Relaxed structures: Ia-3 Lu2O3(100) on I4/mmm Sr4P2O(001)

1 cell of Lu2O3(100) on 5 of Sr4P2O(001), with [010] along [2-10]; the film is strained by +4.7% and +4.7% in the plane and −5.3% along its normal. The learned potential PET-MAD placed the film on the substrate, for up to three pairs of terminations. DFT then relaxed up to 6 Å on each side of the interface, with the rest of the substrate held and the rest of the film rigid, and the same atoms of each slab alone.

The interface (64 Lu, 111 O, 30 P and 60 Sr atoms), relaxed in r2SCAN+rVV10:
265
Lattice="4.796 9.592 0 -9.592 4.796 0 0 0 57.6" pbc="T T F"
Sr 0.003 0.01 7.141
Sr -4.793 4.806 7.141
Sr 0.003 4.806 7.141
Sr -4.793 9.601 7.141
Sr 0.003 9.601 7.141
P -2.405 2.393 7.707
P -7.2 7.189 7.707
P -2.404 7.189 7.707
P 2.391 7.189 7.707
P -2.405 11.985 7.707
O -4.797 4.795 9.733
O -0.001 4.795 9.733
O -4.797 9.591 9.733
O -0.001 9.591 9.733
O 4.795 9.591 9.733
Sr -0.003 2.398 9.853
Sr -7.195 4.796 9.85
Sr -2.399 4.796 9.85
Sr 2.397 4.796 9.85
Sr -4.799 7.194 9.853
Sr -0.003 7.194 9.853
Sr -2.399 9.592 9.85
Sr 2.397 9.592 9.85
Sr -4.799 11.99 9.853
Sr -0.003 11.99 9.853
P -2.398 2.398 12.061
P -7.194 7.194 12.061
P -2.398 7.194 12.061
P 2.398 7.194 12.061
P -2.398 11.99 12.061
Sr 0 0 12.697
Sr -4.796 4.796 12.697
Sr 0 4.796 12.697
Sr -4.796 9.592 12.697
Sr 0 9.592 12.697
Sr -2.398 2.398 15.089
Sr -7.194 7.194 15.089
Sr -2.398 7.194 15.089
Sr 2.398 7.194 15.089
Sr -2.398 11.99 15.089
P 0 0 15.725
P -4.796 4.796 15.725
P 0 4.796 15.725
P -4.796 9.592 15.725
P 0 9.592 15.725
Sr -4.796 2.398 17.88
O -2.398 2.398 17.88
Sr 0 2.398 17.88
Sr -7.194 4.796 17.88
Sr -2.398 4.796 17.88
Sr 2.398 4.796 17.88
O -7.194 7.194 17.88
Sr -4.796 7.194 17.88
O -2.398 7.194 17.88
Sr 0 7.194 17.88
O 2.398 7.194 17.88
Sr -2.398 9.592 17.88
Sr 2.398 9.592 17.88
Sr -4.796 11.99 17.88
O -2.398 11.99 17.88
P 0 0 20.035
P -4.796 4.796 20.035
P 0 4.796 20.035
P -4.796 9.592 20.035
P 0 9.592 20.035
Sr -2.398 2.398 20.671
Sr -7.194 7.194 20.671
Sr -2.398 7.194 20.671
Sr 2.398 7.194 20.671
Sr -2.398 11.99 20.671
Sr 0 0 23.063
Sr -4.796 4.796 23.063
Sr 0 4.796 23.063
Sr -4.796 9.592 23.063
Sr 0 9.592 23.063
P -2.398 2.398 23.699
P -7.194 7.194 23.699
P -2.398 7.194 23.699
P 2.398 7.194 23.699
P -2.398 11.99 23.699
O 0.012 4.851 25.546
Sr -4.784 7.17 25.59
Sr -7.142 4.616 25.664
Sr -2.372 9.673 25.684
O 0.007 9.684 25.676
Sr 0.085 2.463 25.808
O -4.849 9.544 25.776
Sr -4.973 12.009 25.821
Sr -2.37 4.696 25.903
O -9.511 4.847 25.925
Sr -0.022 7.261 25.864
Sr 2.372 9.753 25.894
Sr 2.348 4.847 25.991
O -4.8 4.77 26.081
Sr -0.043 11.974 26.8
P -2.437 7.15 27.802
P -2.962 11.709 27.835
P -1.949 2.27 28.221
P -7.157 7.428 28.163
P 2.315 7.518 28.194
Sr -9.03 5.131 28.506
Sr -4.479 9.145 28.474
Sr -4.856 5.621 28.613
O -5.147 3.343 29.1
Sr -0.085 4.846 29.518
Sr -0.671 8.652 29.507
Lu 2.645 9.636 30.027
Lu -1.981 12.058 30.212
Lu -3.541 3.279 30.407
Lu -6.027 11.188 30.372
O -4.066 5.459 30.942
O 1.223 10.739 30.881
O -0.415 0.662 31.038
O 1.795 5.343 30.996
O -3.985 11.993 30.989
O -0.637 6.87 31.055
O -1.691 10.18 31.109
O -5.165 9.378 31.259
O -1.696 4.001 31.443
O 2.888 7.956 31.559
O -5.324 3.095 31.813
Lu -2.286 6.011 32.138
Lu -6.977 8.675 32.269
Lu -1.093 2.201 32.428
Lu -5.507 5.084 32.449
Lu 1.048 6.913 32.352
Lu -3.413 9.968 32.364
Lu -4.725 13.357 32.433
Lu -0.028 10.774 32.577
O 0.686 3.092 33.188
O -7.529 4.305 33.22
O -3.019 7.94 33.181
O 0.765 8.893 33.315
O -6.223 6.882 33.542
O -3.016 2.073 33.59
O 2.263 5.436 33.642
O -4.423 11.495 33.643
O -3.817 5.201 33.669
O -0.542 6.344 33.783
O -0.584 0.577 33.881
O -1.759 10.405 33.901
Lu -8.179 6.083 34.433
Lu -1.107 8.372 34.464
Lu 0.46 4.683 34.79
Lu -4.305 7.105 34.752
Lu 2.205 9.795 34.796
Lu -2.618 12.211 34.791
Lu -3.443 3.634 35.123
Lu -5.864 10.852 35.143
O -5.436 2.864 35.772
O -1.5 4.418 35.773
O 3.168 8.083 35.774
O -5.308 8.789 35.774
O 0.902 2.785 35.952
O -7.837 4.498 35.953
O -2.551 7.846 35.951
O 0.41 9.027 35.951
O -2.728 1.816 36.339
O -4.207 5.466 36.339
O 1.83 5.542 36.34
O -3.969 11.332 36.339
Lu -0.922 2.746 37.21
Lu -6.012 4.536 37.21
Lu -2.269 6.039 37.21
Lu 1.476 7.543 37.21
Lu -7.064 8.438 37.21
Lu -3.614 9.332 37.21
Lu 0.129 10.836 37.21
Lu -4.666 13.232 37.21
O -0.566 0.745 38.08
O -6.367 6.537 38.082
O -0.33 6.612 38.081
O -1.809 10.262 38.081
O -4.947 3.052 38.47
O -1.988 4.231 38.469
O 3.301 7.58 38.468
O -5.441 9.294 38.467
O 0.768 3.287 38.646
O -7.706 3.994 38.646
O -3.037 7.662 38.648
O 0.899 9.213 38.648
Lu -8.263 6.039 39.295
Lu -1.069 8.437 39.3
Lu -0.19 4.997 39.634
Lu -4.986 7.396 39.632
Lu 2.847 9.479 39.63
Lu -1.949 11.879 39.635
Lu -3.467 3.641 39.972
Lu -5.866 10.835 39.968
O -2.91 1.595 40.62
O 1.758 5.262 40.619
O -4.026 5.685 40.621
O -3.898 11.612 40.62
O -0.153 0.652 40.797
O -6.784 6.63 40.798
O -0.643 6.896 40.799
O -1.496 9.979 40.798
O -5.364 3.143 41.187
O -1.571 4.138 41.185
O 2.987 7.864 41.186
O -5.126 9.01 41.186
Lu -1.216 2.138 42.056
Lu -5.718 5.145 42.056
Lu -2.268 6.038 42.057
Lu 1.181 6.934 42.056
Lu -7.065 8.438 42.057
Lu -3.32 9.94 42.057
Lu 0.129 10.836 42.057
Lu -4.667 13.233 42.057
O 0.589 3.068 42.927
O -7.524 4.214 42.928
O -2.964 7.939 42.927
O 0.827 8.935 42.929
O -3.043 2.101 43.314
O -3.893 5.182 43.315
O 2.246 5.45 43.317
O -4.386 11.425 43.316
O -0.639 0.468 43.495
O -0.512 6.391 43.493
O -6.295 6.815 43.495
O -1.63 10.481 43.493
Lu -8.274 6.048 44.166
Lu -1.07 8.415 44.186
Lu 0.444 4.691 44.517
Lu -4.34 7.077 44.51
Lu 2.23 9.761 44.501
Lu -2.616 12.171 44.511
Lu -5.882 10.924 44.848
Lu -3.455 3.598 44.863
O -5.294 8.843 45.428
O -1.516 4.4 45.508
O 3.198 8.137 45.525
O -7.838 4.485 45.603
O -5.422 2.796 45.717
O 0.931 2.805 45.669
O 0.428 9.001 45.651
O -2.564 7.778 45.75
O -3.923 11.325 46.028
O -2.709 1.779 46.077
O -4.193 5.393 46.121
O 1.788 5.591 46.056
Lu -6.175 4.528 46.838
Lu -6.999 8.55 46.906
Lu -3.673 9.417 46.922
Lu 0.16 10.607 46.931
Lu -0.869 2.601 46.974
Lu -2.309 5.922 46.996
Lu 1.72 7.573 47.177
Lu -4.649 13.186 47.245
O -6.375 6.531 47.63
O -1.761 9.962 47.733
O -0.257 0.826 47.873
O -0.208 6.585 48.137
O 3.447 7.32 48.165
O -5.319 9.054 48.219
O -1.778 4.161 48.302
O 0.961 3.405 48.407
O -7.538 4.039 48.351
O 0.795 9.218 48.409
O -2.937 7.25 48.697
Lu -1.066 8.422 48.878
Lu -7.982 6.018 49.009
Lu -0.161 4.835 49.232
Lu -5.073 7.271 49.176
O -6.591 6.699 50.4

The strained slab of Ia-3 Lu2O3(100) alone (64 Lu and 96 O atoms), relaxed in r2SCAN+rVV10:
160
Lattice="4.796 9.592 0 -9.592 4.796 0 0 0 34.56" pbc="T T F"
O -5.112 3.014 6.612
Lu 2.804 9.64 7.805
Lu -1.836 12.048 7.818
Lu -3.706 3.677 7.984
Lu -5.81 10.889 8.138
O -3.979 12.096 8.278
O 1.942 5.313 8.579
O -4.147 5.644 8.629
O 1.704 11.089 8.581
O -0.384 0.739 8.678
O -0.717 7.096 8.797
O -1.596 10.288 8.786
O 2.926 7.916 8.915
O -1.877 4.056 9.124
O -5.31 3.182 9.341
O -5.13 9.383 9.284
Lu -2.232 6.098 9.736
Lu 0.986 6.933 9.823
Lu -1.247 2.295 10.009
Lu -7.055 8.699 10.039
Lu -4.61 13.385 9.99
Lu -5.503 5.171 10.134
Lu -3.213 9.893 10.081
Lu 0.089 10.78 10.088
O -7.513 4.323 10.826
O 0.615 3.13 10.864
O -2.944 7.965 10.91
O 0.883 8.934 10.887
O -6.268 6.907 11.231
O -4.337 11.546 11.2
O -3.041 2.102 11.287
O -3.843 5.235 11.347
O 2.261 5.494 11.305
O -0.588 0.531 11.435
O -0.483 6.383 11.428
O -1.616 10.458 11.535
Lu -8.233 6.12 12.069
Lu -1.016 8.382 12.1
Lu 0.467 4.74 12.44
Lu -4.27 7.133 12.421
Lu 2.24 9.822 12.426
Lu -2.561 12.244 12.432
Lu -3.416 3.67 12.772
Lu -5.832 10.892 12.753
O -5.396 2.899 13.42
O -1.46 4.453 13.42
O 3.208 8.118 13.422
O -5.268 8.823 13.421
O 0.942 2.82 13.599
O -7.797 4.532 13.6
O -2.511 7.88 13.598
O 0.45 9.062 13.599
O -2.688 1.851 13.987
O -4.167 5.501 13.986
O 1.87 5.576 13.988
O -3.928 11.367 13.986
Lu -0.882 2.781 14.857
Lu -5.972 4.571 14.857
Lu -2.228 6.074 14.858
Lu 1.516 7.577 14.857
Lu -7.024 8.473 14.857
Lu -3.574 9.367 14.857
Lu 0.17 10.871 14.857
Lu -4.626 13.267 14.857
O -0.525 0.78 15.727
O -6.327 6.571 15.729
O -0.29 6.647 15.729
O -1.768 10.297 15.728
O -4.907 3.086 16.117
O -1.948 4.265 16.116
O 3.341 7.614 16.116
O -5.4 9.329 16.115
O 0.808 3.321 16.293
O -7.666 4.028 16.294
O -2.997 7.696 16.296
O 0.939 9.248 16.295
Lu -8.223 6.074 16.943
Lu -1.029 8.471 16.948
Lu -0.149 5.032 17.282
Lu -4.946 7.43 17.279
Lu 2.888 9.513 17.278
Lu -1.909 11.913 17.283
Lu -3.427 3.675 17.62
Lu -5.825 10.87 17.615
O -2.87 1.63 18.268
O 1.798 5.297 18.267
O -3.986 5.72 18.269
O -3.858 11.647 18.267
O -0.113 0.686 18.445
O -6.744 6.664 18.446
O -0.603 6.93 18.447
O -1.456 10.014 18.446
O -5.324 3.178 18.835
O -1.53 4.173 18.833
O 3.027 7.899 18.833
O -5.086 9.045 18.833
Lu -1.176 2.173 19.704
Lu -5.678 5.179 19.704
Lu -2.228 6.073 19.704
Lu 1.222 6.969 19.704
Lu -7.024 8.473 19.704
Lu -3.28 9.975 19.704
Lu 0.17 10.87 19.704
Lu -4.627 13.267 19.705
O 0.63 3.103 20.575
O -7.484 4.249 20.576
O -2.923 7.974 20.574
O 0.867 8.969 20.576
O -3.002 2.135 20.962
O -3.853 5.216 20.963
O 2.287 5.484 20.964
O -4.346 11.459 20.963
O -0.599 0.502 21.143
O -0.472 6.426 21.141
O -6.254 6.849 21.142
O -1.59 10.515 21.14
Lu -8.234 6.083 21.813
Lu -1.03 8.449 21.833
Lu 2.27 9.795 22.148
Lu 0.484 4.726 22.164
Lu -4.3 7.111 22.157
Lu -2.576 12.206 22.159
Lu -3.415 3.632 22.511
Lu -5.842 10.959 22.495
O -5.254 8.877 23.076
O -1.476 4.434 23.156
O 3.238 8.172 23.172
O 0.971 2.84 23.317
O -7.797 4.52 23.25
O 0.469 9.036 23.299
O -5.382 2.831 23.364
O -2.523 7.813 23.398
O -2.669 1.813 23.725
O 1.829 5.626 23.704
O -3.883 11.359 23.676
O -4.152 5.428 23.768
Lu -6.135 4.562 24.485
Lu -0.828 2.635 24.621
Lu -2.269 5.956 24.643
Lu -6.959 8.584 24.553
Lu -3.632 9.452 24.57
Lu 0.2 10.642 24.579
Lu 1.76 7.608 24.824
Lu -4.609 13.221 24.892
O -6.335 6.565 25.277
O -1.72 9.996 25.38
O -0.216 0.86 25.52
O -0.168 6.619 25.784
O 3.488 7.354 25.813
O -1.738 4.195 25.949
O -5.279 9.088 25.866
O -7.498 4.074 25.998
O 1.001 3.44 26.054
O 0.835 9.253 26.056
O -2.896 7.285 26.344
Lu -1.025 8.457 26.525
Lu -7.942 6.052 26.656
Lu -5.032 7.306 26.823
Lu -0.121 4.87 26.88
O -6.551 6.733 28.048

The interface (64 Lu, 111 O, 30 P and 60 Sr atoms), relaxed in r2SCAN+rVV10:
265
Lattice="4.796 9.592 0 -9.592 4.796 0 0 0 57.6" pbc="T T F"
Sr 0.003 0.01 7.048
Sr -4.793 4.806 7.048
Sr 0.003 4.806 7.048
Sr -4.793 9.601 7.048
Sr 0.003 9.601 7.048
P -2.405 2.393 7.614
P -7.2 7.189 7.614
P -2.404 7.189 7.614
P 2.391 7.189 7.614
P -2.405 11.985 7.614
O -4.797 4.795 9.64
O -0.001 4.795 9.64
O -4.797 9.591 9.64
O -0.001 9.591 9.64
O 4.795 9.591 9.64
Sr -0.003 2.398 9.76
Sr -7.195 4.796 9.757
Sr -2.399 4.796 9.757
Sr 2.397 4.796 9.757
Sr -4.799 7.194 9.76
Sr -0.003 7.194 9.76
Sr -2.399 9.592 9.757
Sr 2.397 9.592 9.757
Sr -4.799 11.99 9.76
Sr -0.003 11.99 9.76
P -2.398 2.398 11.968
P -7.194 7.194 11.968
P -2.398 7.194 11.968
P 2.398 7.194 11.968
P -2.398 11.99 11.968
Sr 0 0 12.604
Sr -4.796 4.796 12.604
Sr 0 4.796 12.604
Sr -4.796 9.592 12.604
Sr 0 9.592 12.604
Sr -2.398 2.398 14.996
Sr -7.194 7.194 14.996
Sr -2.398 7.194 14.996
Sr 2.398 7.194 14.996
Sr -2.398 11.99 14.996
P 0 0 15.632
P -4.796 4.796 15.632
P 0 4.796 15.632
P -4.796 9.592 15.632
P 0 9.592 15.632
Sr -4.796 2.398 17.787
O -2.398 2.398 17.787
Sr 0 2.398 17.787
Sr -7.194 4.796 17.787
Sr -2.398 4.796 17.787
Sr 2.398 4.796 17.787
O -7.194 7.194 17.787
Sr -4.796 7.194 17.787
O -2.398 7.194 17.787
Sr 0 7.194 17.787
O 2.398 7.194 17.787
Sr -2.398 9.592 17.787
Sr 2.398 9.592 17.787
Sr -4.796 11.99 17.787
O -2.398 11.99 17.787
P 0 0 19.942
P -4.796 4.796 19.942
P 0 4.796 19.942
P -4.796 9.592 19.942
P 0 9.592 19.942
Sr -2.398 2.398 20.578
Sr -7.194 7.194 20.578
Sr -2.398 7.194 20.578
Sr 2.398 7.194 20.578
Sr -2.398 11.99 20.578
Sr 0 0 22.97
Sr -4.796 4.796 22.97
Sr 0 4.796 22.97
Sr -4.796 9.592 22.97
Sr 0 9.592 22.97
P -2.398 2.398 23.606
P -7.194 7.194 23.606
P -2.398 7.194 23.606
P 2.398 7.194 23.606
P -2.398 11.99 23.606
O -4.744 14.352 25.391
O -4.816 4.886 25.526
Sr -7.193 9.439 25.488
O -4.855 9.589 25.463
Sr -2.47 4.829 25.642
Sr 0.038 7.155 25.602
Sr -2.462 9.6 25.626
O 0.023 9.562 25.615
Sr -4.785 2.442 25.66
Sr 2.485 9.664 25.705
Sr 0.002 2.303 25.929
Sr -7.175 4.766 25.872
Sr -4.812 11.987 25.873
O -0.005 4.765 25.978
Sr -4.763 7.273 26.295
P -2.061 11.698 27.887
P -2.511 2.425 28
P -2.136 7.234 27.961
P -7.308 7.086 28.058
Sr -0.044 9.373 28.084
P 2.596 8.038 28.224
Sr -0.679 4.772 28.491
Sr 2.633 5.284 29.004
O -4.699 9.181 28.972
Sr -4.739 3.861 29.393
Sr -4.177 12.54 29.641
Lu -2.816 9.322 29.708
Lu 0.703 2.076 30.244
Lu -5.53 7.714 30.296
Lu 1.86 10.264 30.323
O 0.576 4.259 30.47
O -0.371 9.427 30.741
O -4.977 5.685 31.018
O -1.167 1.517 31.12
O -8.509 4.805 31.08
O -6.17 9.782 31.145
O -2.952 10.978 31.114
O -3.902 2.306 31.422
O -3.774 8.27 31.471
O -7.283 7.25 31.603
O 2.254 8.743 31.754
Lu -1.046 11.049 32.216
Lu 1.732 4.411 32.312
Lu -6.81 5.317 32.349
Lu 0.356 8.027 32.271
Lu -4.477 10.145 32.428
Lu -2.075 2.87 32.499
Lu -3.526 6.399 32.456
Lu 4.16 9.36 32.468
O -6.1 3.439 33.24
O -1.578 7.229 33.225
O -0.126 3.538 33.307
O -5.111 12.101 33.264
O 1.103 6.201 33.547
O -2.802 4.651 33.617
O 0.03 9.622 33.601
O -1.75 1.229 33.735
O -5.223 6.244 33.695
O -6.055 9.331 33.741
O -2.653 10.532 33.813
O -8.551 5.023 33.862
Lu -0.809 5.427 34.393
Lu -3.221 12.546 34.475
Lu -4.777 4.329 34.799
Lu 3.07 6.442 34.754
Lu -1.722 8.833 34.795
Lu 0.067 1.969 34.853
Lu -5.652 7.807 35.18
Lu 1.54 10.173 35.155
O -3.794 2.641 35.8
O -7.602 7.014 35.798
O 2.118 8.143 35.8
O -3.667 8.568 35.799
O -6.552 3.585 35.977
O -0.411 3.851 35.978
O -1.264 6.935 35.977
O -4.718 11.995 35.977
O -1.339 1.094 36.364
O -4.894 5.966 36.365
O -6.373 9.616 36.365
O -0.336 9.691 36.366
Lu -2.037 2.994 37.236
Lu 1.413 3.89 37.235
Lu -6.833 5.394 37.236
Lu -3.088 6.896 37.236
Lu 0.361 7.792 37.236
Lu 3.811 8.686 37.235
Lu -4.435 10.188 37.236
Lu -0.691 11.692 37.235
O -8.771 4.82 38.106
O -2.732 4.895 38.106
O 1.059 5.89 38.108
O -2.496 10.762 38.107
O -3.661 2.137 38.494
O -7.114 7.201 38.496
O -4.154 8.38 38.495
O 1.985 8.648 38.493
O -0.28 3.347 38.672
O -6.063 3.771 38.674
O -1.398 7.436 38.672
O -5.204 11.811 38.674
Lu -0.837 5.393 39.321
Lu -3.235 12.586 39.326
Lu 0.681 1.64 39.661
Lu -4.115 4.037 39.656
Lu 2.44 6.749 39.658
Lu -2.356 9.146 39.66
Lu -5.633 7.79 39.998
Lu 1.56 10.189 39.993
O -1.268 1.374 40.646
O -5.076 5.745 40.646
O -0.408 9.412 40.645
O -6.192 9.835 40.647
O -8.458 4.537 40.824
O -2.32 4.801 40.823
O 0.642 5.983 40.824
O -2.809 11.045 40.825
O -3.975 2.422 41.212
O -7.53 7.293 41.213
O -3.737 8.288 41.211
O 2.3 8.364 41.212
Lu -2.037 2.995 42.083
Lu 1.707 4.498 42.082
Lu -6.833 5.394 42.082
Lu -3.382 6.288 42.082
Lu 0.361 7.792 42.083
Lu 4.106 9.294 42.082
Lu -4.434 10.188 42.083
Lu -0.985 11.084 42.082
O -6.135 3.492 42.955
O -0.098 3.568 42.954
O -1.577 7.218 42.953
O -5.13 12.089 42.953
O -1.756 1.186 43.342
O -5.209 6.25 43.34
O -6.059 9.331 43.341
O 0.08 9.599 43.342
O -2.805 4.617 43.521
O -8.592 5.038 43.519
O 1.131 6.168 43.52
O -2.678 10.541 43.519
Lu -0.839 5.394 44.148
Lu -3.237 12.586 44.196
Lu 0.021 1.933 44.543
Lu 3.045 6.433 44.549
Lu -1.699 8.854 44.544
Lu -4.72 4.357 44.552
Lu 1.56 10.188 44.833
Lu -5.634 7.794 44.959
O -3.807 2.6 45.48
O 2.131 8.184 45.482
O -0.479 3.836 45.617
O -1.2 6.95 45.619
O -6.511 3.596 45.719
O -4.758 11.986 45.718
O -7.63 7.01 45.772
O -3.637 8.574 45.772
O -1.316 1.064 46.075
O -4.94 6.018 46.13
O -6.328 9.569 46.129
O -0.361 9.721 46.075
Lu 1.167 4.013 46.919
Lu -6.863 5.261 46.941
Lu -2.851 6.773 46.92
Lu -4.408 10.323 46.942
Lu 3.688 8.736 47.005
Lu -0.572 11.643 47.004
Lu -1.962 2.914 47.124
Lu 0.28 7.87 47.124
O -2.841 4.809 47.607
O 1.158 5.974 47.609
O -8.733 4.524 47.724
O -2.537 11.066 47.723
O -3.699 2.26 48.311
O -0.281 3.507 48.339
O -1.402 7.281 48.341
O 2.018 8.523 48.311
O -6.113 4.062 48.65
O -5.155 11.531 48.648
Lu -3.238 12.591 48.885
Lu -3.979 4.105 49.235
Lu 2.299 6.679 49.232
Lu -0.842 5.397 49.447
O -2.575 4.837 50.447
O 0.889 5.961 50.449

The strained slab of Ia-3 Lu2O3(100) alone (64 Lu and 96 O atoms), relaxed in r2SCAN+rVV10:
160
Lattice="4.796 9.592 0 -9.592 4.796 0 0 0 35.84" pbc="T T F"
O -3.874 8.361 7.208
Lu -2.428 9.08 8.417
Lu 0.584 1.938 8.491
Lu -5.299 7.824 8.569
Lu 1.554 10.076 8.846
O -0.355 9.048 9.04
O -1.302 1.28 9.051
O -0.097 3.76 9.181
O -8.501 4.868 9.318
O -4.93 5.809 9.316
O -6.096 9.691 9.282
O -2.717 10.848 9.389
O -7.281 7.237 9.566
O -3.694 8.279 9.933
O -3.819 2.058 9.96
O 2.229 8.58 10.035
Lu -1.768 2.909 10.535
Lu 1.75 4.317 10.468
Lu -6.726 5.307 10.465
Lu 4.224 9.244 10.618
Lu -4.504 10.236 10.586
Lu 0.369 7.854 10.742
Lu -1.028 11.108 10.683
Lu -3.517 6.305 10.779
O -6.095 3.455 11.517
O -1.552 7.156 11.528
O -5.115 12.075 11.546
O 0.052 3.452 11.709
O -2.705 4.54 11.816
O 1.137 6.09 11.812
O -1.632 1.179 11.866
O -6.039 9.287 11.939
O 0.049 9.548 11.916
O -5.223 6.177 11.98
O -8.528 4.966 12.069
O -2.625 10.55 12.14
Lu -0.773 5.301 12.695
Lu -3.224 12.555 12.765
Lu 3.096 6.369 13.03
Lu 0.107 1.864 13.107
Lu -4.758 4.27 13.068
Lu -1.723 8.795 13.098
Lu -5.641 7.764 13.423
Lu 1.622 10.157 13.364
O -3.773 2.585 14.07
O -7.581 6.958 14.068
O 2.139 8.087 14.069
O -3.645 8.512 14.068
O -6.531 3.529 14.247
O -0.39 3.796 14.248
O -1.243 6.879 14.247
O -4.697 11.939 14.246
O -1.317 1.038 14.634
O -4.873 5.91 14.635
O -6.352 9.56 14.634
O -0.315 9.635 14.636
Lu -2.015 2.938 15.505
Lu 1.435 3.834 15.505
Lu -6.812 5.338 15.505
Lu -3.067 6.84 15.505
Lu 0.383 7.736 15.505
Lu 3.833 8.63 15.505
Lu -4.414 10.133 15.506
Lu -0.67 11.636 15.505
O -8.749 4.764 16.376
O -2.711 4.839 16.375
O 1.08 5.835 16.378
O -2.475 10.706 16.377
O -3.64 2.082 16.764
O -7.092 7.145 16.765
O -4.133 8.324 16.764
O 2.006 8.592 16.763
O -0.259 3.291 16.942
O -6.042 3.715 16.943
O -1.377 7.38 16.941
O -5.182 11.755 16.944
Lu -0.816 5.337 17.591
Lu -3.214 12.53 17.596
Lu 0.702 1.584 17.931
Lu -4.094 3.981 17.926
Lu 2.461 6.694 17.927
Lu -2.335 9.091 17.93
Lu -5.612 7.734 18.268
Lu 1.581 10.133 18.263
O -1.247 1.318 18.915
O -5.055 5.689 18.916
O -0.387 9.356 18.915
O -6.171 9.779 18.917
O -8.437 4.481 19.094
O -2.299 4.745 19.093
O 0.663 5.927 19.094
O -2.788 10.989 19.095
O -3.954 2.366 19.481
O -7.509 7.237 19.483
O -3.715 8.232 19.481
O 2.321 8.308 19.482
Lu -2.016 2.939 20.353
Lu 1.728 4.442 20.352
Lu -6.811 5.338 20.352
Lu -3.361 6.232 20.352
Lu 0.382 7.736 20.352
Lu 4.127 9.238 20.352
Lu -4.413 10.132 20.352
Lu -0.963 11.028 20.352
O -6.114 3.437 21.224
O -0.077 3.512 21.224
O -1.556 7.162 21.223
O -5.109 12.033 21.222
O -1.735 1.131 21.611
O -5.188 6.194 21.61
O -6.038 9.276 21.611
O 0.101 9.543 21.612
O -2.784 4.561 21.791
O -8.571 4.983 21.788
O 1.152 6.113 21.79
O -2.657 10.485 21.789
Lu -0.817 5.338 22.417
Lu -3.216 12.531 22.466
Lu 0.042 1.878 22.812
Lu -4.699 4.301 22.822
Lu 3.066 6.377 22.819
Lu -1.678 8.798 22.814
Lu 1.581 10.132 23.103
Lu -5.613 7.738 23.228
O -3.786 2.544 23.75
O 2.152 8.128 23.752
O -0.458 3.78 23.887
O -1.179 6.894 23.889
O -6.49 3.54 23.988
O -7.609 6.954 24.042
O -3.616 8.518 24.042
O -4.737 11.931 23.987
O -1.295 1.008 24.345
O -0.34 9.665 24.344
O -4.919 5.962 24.4
O -6.307 9.514 24.399
Lu 1.188 3.958 25.189
Lu -6.842 5.205 25.211
Lu -2.829 6.717 25.19
Lu -4.387 10.268 25.212
Lu 3.709 8.68 25.275
Lu -0.55 11.587 25.273
Lu -1.941 2.858 25.394
Lu 0.301 7.814 25.394
O -2.82 4.753 25.876
O 1.179 5.918 25.879
O -8.712 4.468 25.994
O -2.516 11.011 25.993
O -3.678 2.204 26.58
O -0.26 3.451 26.608
O -1.381 7.225 26.611
O 2.039 8.467 26.58
O -6.092 4.006 26.919
O -5.134 11.475 26.917
Lu -3.217 12.536 27.154
Lu -3.958 4.049 27.505
Lu 2.32 6.623 27.502
Lu -0.821 5.341 27.716
O -2.554 4.781 28.717
O 0.91 5.905 28.719
